Relaxed structures: P41212 MgAs4(101) on Pm-3m SrTiO3(100)

1 cell of MgAs4(101) on 6 of SrTiO3(100), with [010] along [011]; the film is strained by +2.2% and −1.1% in the plane and −0.5% along its normal. The learned potential PET-MAD placed the film on the substrate, for up to three pairs of terminations. DFT then relaxed up to 6 Å on each side of the interface, with the rest of the substrate held and the rest of the film rigid, and the same atoms of each slab alone.

The strained slab of P41212 MgAs4(101) alone (80 As and 20 Mg atoms), relaxed in r2SCAN+rVV10:
100
Lattice="3.902 3.902 0 -11.7059 11.7059 0 0 0 38.4" pbc="T T F"
As -4.042 10.14 6.565
As -4.663 7.806 7.132
Mg -6.044 11.515 7.422
As -1.413 6.902 7.464
As -6.334 14.058 7.545
As -8.706 13.741 8.147
Mg -1.237 4.38 8.194
As -6.738 7.32 8.449
As 2.812 4.338 8.907
As -3.181 7.426 9.034
As -7.123 9.717 9.014
As 0.331 7.427 9.056
As 0.639 3.816 9.815
As -9.369 10.193 9.812
As -4.082 5.528 10.318
As -8.851 12.533 10.316
Mg -2.88 9.688 10.712
As -5.66 10.091 10.935
As 0.016 5.836 10.952
Mg 0.305 1.439 11.076
Mg -6.656 12.496 11.911
As -1.911 2.639 12.139
As -6.335 8.185 12.297
Mg -2.419 5.25 12.481
As -2.78 7.942 12.727
As -7.462 14.951 12.72
As 1.895 3.013 13.33
As -8.337 8.653 13.592
As -8.018 11.007 14.041
As -4.684 8.506 14.112
As -0.912 8.646 14.126
As 1.582 5.305 14.187
As -0.78 4.997 14.633
As -10.315 11.319 14.893
As 1.634 1.957 15.501
As -5.399 6.643 15.507
Mg -4.177 10.912 15.745
As -1.24 6.993 15.934
As -6.831 11.342 16.137
Mg -0.817 2.823 16.289
Mg -7.812 13.718 17.021
As -3.187 3.807 17.178
As -7.553 9.403 17.384
Mg -3.637 6.469 17.569
As 3.026 4.463 17.807
As -3.999 9.16 17.814
As 0.676 4.231 18.418
As -9.556 9.871 18.679
As -9.236 12.225 19.129
As -5.902 9.725 19.199
As -2.13 9.864 19.213
As 0.363 6.523 19.274
As -1.998 6.215 19.72
As 0.172 0.832 19.981
As 0.416 3.176 20.588
As -6.617 7.861 20.595
Mg -5.395 12.13 20.833
As -2.458 8.211 21.021
As -8.05 12.56 21.225
Mg -2.035 4.041 21.376
Mg 2.676 3.231 22.109
As -4.406 5.025 22.266
As -8.772 10.621 22.472
Mg -4.855 7.687 22.656
As 1.808 5.681 22.895
As -5.217 10.379 22.902
As -0.542 5.45 23.505
As -10.774 11.089 23.767
As 1.252 1.737 24.216
As -7.12 10.943 24.286
As -3.348 11.082 24.301
As -0.855 7.741 24.361
As -3.216 7.434 24.808
As -1.046 2.05 25.068
As -0.802 4.394 25.676
As -7.835 9.079 25.682
Mg -6.614 13.348 25.92
As -3.676 9.429 26.109
As -9.268 13.778 26.312
Mg -3.271 5.202 26.482
Mg 1.296 4.366 27.287
As -5.676 6.182 27.479
As -9.941 11.811 27.474
Mg -6.088 8.965 27.688
As 0.647 6.863 28.029
As -6.341 11.663 28.05
As -0.274 0.757 28.602
As -1.702 6.41 28.553
As -8.341 12.163 29.33
As 0.24 2.939 29.416
As -8.347 8.635 29.354
As -2.16 8.617 29.414
As -4.552 9.022 29.944
As -2.041 3.126 30.196
Mg -7.465 14.49 30.194
As -1.756 5.482 30.806
As -8.862 10.421 30.929
Mg -4.289 5.852 30.98
As -4.094 11.082 31.283
As -5.659 7.815 31.853
